Relaxed crystal structures

HfZn (Cmcm), relaxed in r2SCAN:
{"group": "Cmcm", "cell": {"a": 3.295, "b": 10.712, "c": 4.105}, "sites": [["Hf", "4c", 0, 0.1645, 0.25], ["Zn", "4c", 0, 0.4318, 0.25]]}

HfGa (Pnma), relaxed in r2SCAN:
{"group": "Pnma", "cell": {"a": 7.268, "b": 3.768, "c": 5.391}, "sites": [["Hf", "4c", 0.1781, 0.25, 0.1217], ["Ga", "4c", 0.0417, 0.25, 0.6419]]}

HfGa (Pnma), relaxed in PBEsol:
{"group": "Pnma", "cell": {"a": 7.22, "b": 3.745, "c": 5.362}, "sites": [["Hf", "4c", 0.1778, 0.25, 0.1215], ["Ga", "4c", 0.042, 0.25, 0.6426]]}
